Relaxed surfaces of RaPtH3 (C2/c)

Miller indices refer to the conventional cell with roughly a = 8.2 Å, b = 11.1 Å, c = 7.3 Å, beta = 108.2°. A slab's termination, or an adsorbate's site, needn't be the most stable one. Unless it was free, the lattice is the bulk crystal's, which may come from another functional.

A (11-1) slab (24 H, 8 Pt and 8 Ra atoms), relaxed in r2SCAN+rVV10:
40
Lattice="6.8979 0 0 -3.3714 8.4232 0 0 0 25.7225" pbc="T T F"
H 0.566 0.244 7.856
H 0.554 2.497 8.344
Ra 4.713 0.859 8.434
H 1.521 6.641 8.529
H 3.527 3.389 8.653
Pt 1.424 1.217 8.912
Ra 4.209 6.149 9.043
H -0.052 5.32 9.366
H -1.031 8.383 9.487
Pt 1.053 6.323 10.087
Pt 3.093 2.987 10.194
H 4.144 4.1 10.89
Ra -0.115 3.198 11.04
H 4.993 0.849 11.188
Pt 2.716 8.074 11.414
H 0.609 5.894 11.604
H 3.815 6.856 11.649
H 2.559 2.528 11.686
H 0.085 0.704 12.357
Ra -0.677 8.221 12.357
H -1.447 3.99 13.366
Ra 2.841 4.896 13.365
H 2.977 2.166 14.037
H -1.65 6.261 14.073
H 1.556 7.223 14.118
Pt -0.552 5.043 14.308
H 0.543 3.845 14.535
Ra 5.65 1.496 14.682
H 1.392 0.594 14.832
Pt 2.443 1.707 15.528
Pt 1.112 6.794 15.636
H 3.195 4.734 16.236
H 2.217 7.797 16.357
Ra -2.044 6.968 16.679
Pt 4.112 3.477 16.811
H 2.009 1.305 17.07
H 0.643 6.476 17.194
Ra 0.823 3.835 17.289
H 4.982 2.197 17.379
H 4.97 4.45 17.867

A (001) slab (24 H, 8 Pt and 8 Ra atoms), relaxed in r2SCAN+rVV10 with the first 16 atoms held:
40
Lattice="6.8979 0 0 -2.0093 6.5988 0 0 0 29.5081" pbc="T T F"
H 2.175 0.559 12.251
Pt 3.199 1.818 12.664
Ra 6.452 1.042 13.017
Ra 1.446 4.751 13.017
Pt 4.762 3.928 13.37
H -1.23 5.274 13.782
H 3.799 0.903 13.909
H 3.701 4.159 14.599
H 1.188 2.439 14.909
H 1.09 5.696 15.599
H 6.119 1.324 15.726
Pt 0.126 2.671 16.138
Ra 3.443 1.848 16.491
Ra -1.563 5.557 16.491
Pt 1.689 4.78 16.844
H 2.714 6.039 17.257
H 2.51 4.118 8.273
H 4.608 0.842 8.648
H 0.433 3.398 8.753
Ra 1.859 1.012 9.367
Pt 1.393 4.598 9.368
Ra 4.801 3.651 9.846
Pt 5.115 0.002 9.989
H 6.235 1.234 10.316
H 0.247 5.117 10.455
H 3.555 5.672 11.269
H 2.623 2.754 11.444
H -1.012 3.607 12.203
H 5.9 2.992 17.305
H 2.266 3.845 18.064
H 1.334 0.927 18.239
H 4.642 1.482 19.053
H -1.347 5.365 19.192
Pt -0.226 6.596 19.519
Ra 0.087 2.948 19.662
Pt 3.496 2.001 20.14
Ra 3.03 5.587 20.141
H 4.456 3.201 20.755
H 0.28 5.757 20.86
H 2.379 2.481 21.235

A (22-1) slab (48 H, 16 Pt and 16 Ra atoms), relaxed in r2SCAN+rVV10 with the first 38 atoms held:
80
Lattice="6.8979 0 0 2.1645 14.2021 0 0 0 28.5131" pbc="T T F"
H 5.132 1.383 11.883
Pt 4.081 2.664 11.927
H 3.02 3.915 11.901
Pt 1.008 6.24 12.047
H 5.021 8.657 12.09
H 6.644 10.35 12.085
H 2.066 12.214 12.124
Ra 2.4 9.505 12.405
Ra 6.288 13.071 12.479
Ra 0.765 2.488 12.806
Ra 4.654 6.054 12.879
H 4.987 3.345 13.16
H 7.307 5.21 13.199
H 2.032 6.903 13.194
Pt 6.045 9.319 13.237
H 4.033 11.645 13.383
Pt 2.972 12.895 13.357
H 8.819 14.177 13.401
H 2.901 0.826 14.095
H 5.514 8.312 14.418
H 1.76 9.162 15.112
H 6.546 11.695 15.13
Pt 7.608 10.444 15.156
H 6.383 2.234 15.319
H 1.109 3.928 15.314
Pt 4.535 14.02 15.276
H 3.428 5.792 15.353
Ra 3.762 3.083 15.634
Ra 7.65 6.649 15.708
Ra 4.292 10.268 16.034
Ra 8.18 13.834 16.108
H 3.395 0.481 16.423
H 8.514 11.125 16.389
H 3.935 12.989 16.428
Pt 0.509 2.897 16.466
H 5.395 5.222 16.612
Pt 4.334 6.473 16.586
H 3.284 7.755 16.63
H 1.8 8.146 8.092
H 5.831 11.409 8.506
H 3.926 7.79 8.617
H 2.892 2.625 8.798
H 5.451 4.526 8.816
H 1.348 0.96 8.879
Ra 5.511 1.759 9.109
Pt 2.85 8.948 9.063
Pt 6.792 12.453 9.339
Ra 2.664 5.263 9.356
H 1.769 10.147 9.395
Ra 6.347 8.77 9.644
Ra 3.4 12.479 9.56
Pt 2.409 1.588 10.003
H 3.913 9.779 10.01
H 7.314 3.811 10.131
Pt 6.291 5.097 10.142
H 7.799 13.495 10.141
H 5.238 6.366 10.193
H 1.562 7.251 10.881
H 1.96 0.524 11.167
H 6.456 8.613 17.346
H 6.853 1.886 17.632
H 3.177 2.771 18.32
Pt 2.124 4.04 18.371
H 1.102 5.326 18.382
H 2.781 9.845 18.372
Pt 6.007 7.55 18.51
H 6.667 13.561 18.503
Ra 2.069 0.367 18.869
Ra 7.18 10.861 18.954
H 8.811 13.192 19.118
Ra 5.751 3.875 19.157
Pt 3.788 10.887 19.174
Ra 2.904 7.379 19.404
Pt 5.565 0.19 19.45
H 7.067 8.177 19.634
H 2.965 4.611 19.697
H 5.523 6.513 19.715
H 4.489 1.347 19.897
H 4.749 11.931 20.007
H 6.615 0.991 20.421

A (110) slab (24 H, 8 Pt and 8 Ra atoms), relaxed in r2SCAN+rVV10:
40
Lattice="6.8979 0 0 -1.3621 7.1883 0 0 0 28.8772" pbc="T T F"
H 3.556 2.975 7.868
H 5.082 4.529 8.603
Ra 0.864 3.703 8.653
Pt 4.529 3.069 9.186
H 3.951 1.604 9.627
H 0.51 6.202 9.598
Ra 4.524 6.675 10.294
H 2.412 4.92 10.518
H 0.304 1.948 10.675
Pt 1.341 6.05 11.051
Pt 6.138 3.015 11.391
H 0.283 7.15 11.68
H 5.038 4.087 11.957
Ra 2.795 2.411 12.148
H 4.857 0.385 12.689
H 0.107 2.954 12.852
Pt 2.965 6.122 13.254
H 2.391 4.667 13.789
Ra -0.298 5.507 13.847
H 1.53 1.016 14.323
H 4.006 6.172 14.555
Ra 5.833 1.681 15.03
H 3.145 2.521 15.088
Pt 2.571 1.066 15.624
H 5.429 4.234 16.026
H 0.679 6.804 16.188
Ra 2.741 4.777 16.729
H 0.497 3.101 16.92
H 5.253 0.038 17.197
Pt -0.602 4.173 17.486
Pt 4.195 1.138 17.827
H 5.232 5.241 18.202
H 3.124 2.268 18.359
Ra 1.012 0.513 18.583
H 5.026 0.987 19.279
H 1.585 5.584 19.25
Pt 1.007 4.119 19.691
Ra 4.671 3.485 20.224
H 0.454 2.659 20.275
H 1.98 4.213 21.009

A (11-2) slab (48 H, 16 Pt and 16 Ra atoms), relaxed in r2SCAN+rVV10 with the first 38 atoms held:
80
Lattice="6.8979 0 0 1.5173 13.3161 0 0 0 30.7547" pbc="T T F"
H 4.382 2.438 12.515
H 1.771 4.271 12.464
H 4.373 11.458 12.639
H 7.79 9.602 12.824
Pt 5.398 12.747 12.944
H 4.646 8.512 12.966
Ra 2.114 7.083 13.138
Pt 5.443 1.599 13.442
H 4.79 6.237 13.518
H 6.349 2.963 13.793
Pt 5.696 7.601 13.869
Ra 2.127 2.117 14.173
H 6.494 0.687 14.345
Pt 7.259 9.769 14.367
H 4.867 12.914 14.487
H 1.385 11.058 14.672
H 2.471 4.929 14.847
H 6.758 6.762 14.796
Ra 4.006 10.246 15.073
Ra 5.124 4.582 15.681
H 6.659 9.9 15.907
H 2.372 8.067 15.958
H 0.847 3.771 16.082
H 4.263 1.914 16.268
H 1.119 0.825 16.41
Pt 1.871 5.06 16.388
Ra 7.003 12.712 16.582
Pt 3.434 7.228 16.886
H 2.781 11.866 16.961
H 4.34 8.592 17.237
Pt 3.687 13.23 17.312
Ra 7.016 7.746 17.617
Pt 3.732 2.081 17.811
H 4.484 6.316 17.788
H 1.34 5.227 17.931
H 4.757 3.371 18.116
H 4.748 12.391 18.24
H 7.359 10.558 18.291
H 7.34 7.751 8.015
Ra 2.997 6.55 8.638
H 5.845 6.386 9.21
H 6.809 2.915 9.393
H 2.956 3.882 9.403
H 7.965 10.394 9.486
Pt 7.122 7.413 9.607
H 6.806 0.698 9.961
Ra 4.042 1.397 10.088
Pt 2.139 9.321 10.095
H 3.179 10.61 10.124
Pt 0.788 2.017 10.462
H 3.23 8.223 10.71
Pt 2.407 4.141 10.94
Ra 5.634 9.681 10.945
H 3.386 5.498 11.144
H 6.962 7.195 11.243
H 6.005 12.502 11.413
H 1.729 1.158 11.515
Ra 5.999 4.688 11.48
Ra 1.809 12.194 12.021
Ra 0.423 2.634 18.733
H 5.884 0.355 19.24
H 3.125 2.327 19.342
Ra 3.131 10.141 19.275
H 2.168 7.633 19.512
H 5.744 9.331 19.61
Ra 3.496 5.147 19.809
Pt 6.723 10.688 19.815
H 5.9 6.606 20.044
Pt 8.342 12.811 20.293
H 5.951 4.219 20.631
Ra 3.571 0.116 20.666
Pt 6.991 5.508 20.66
H 0.807 0.815 20.794
Pt 2.009 7.416 21.148
H 1.165 4.435 21.269
H 6.174 10.947 21.352
H 2.321 11.914 21.362
H 3.285 8.443 21.545
Ra 6.133 8.279 22.117
H 1.79 7.078 22.74
